Relaxed structures: Cu5Zn8 with Ni on 5 of 10 Cu sites

The cell and atoms relaxed within their starting symmetry. The learned potential PET-MAD chose the sites of any additives.

The crystal (Cu5Ni5Zn16), relaxed in r2SCAN:
{"group": "Fmm2", "cell": {"a": 12.232, "b": 12.266, "c": 8.693}, "sites": [["Cu", "4a", 0, 0, 0.6437], ["Cu", "16e", 0.178, 0.1772, 0.9982], ["Ni", "4a", 0, 0, 0.3514], ["Ni", "8c", 0, 0.1745, 0.1714], ["Ni", "8d", 0.1705, 0, 0.8288], ["Zn", "8c", 0, 0.1109, 0.8885], ["Zn", "8c", 0, 0.1845, 0.4667], ["Zn", "8d", 0.1052, 0, 0.1046], ["Zn", "8d", 0.1879, 0, 0.5393], ["Zn", "16e", 0.1422, 0.1767, 0.6907], ["Zn", "16e", 0.1705, 0.131, 0.3126]]}
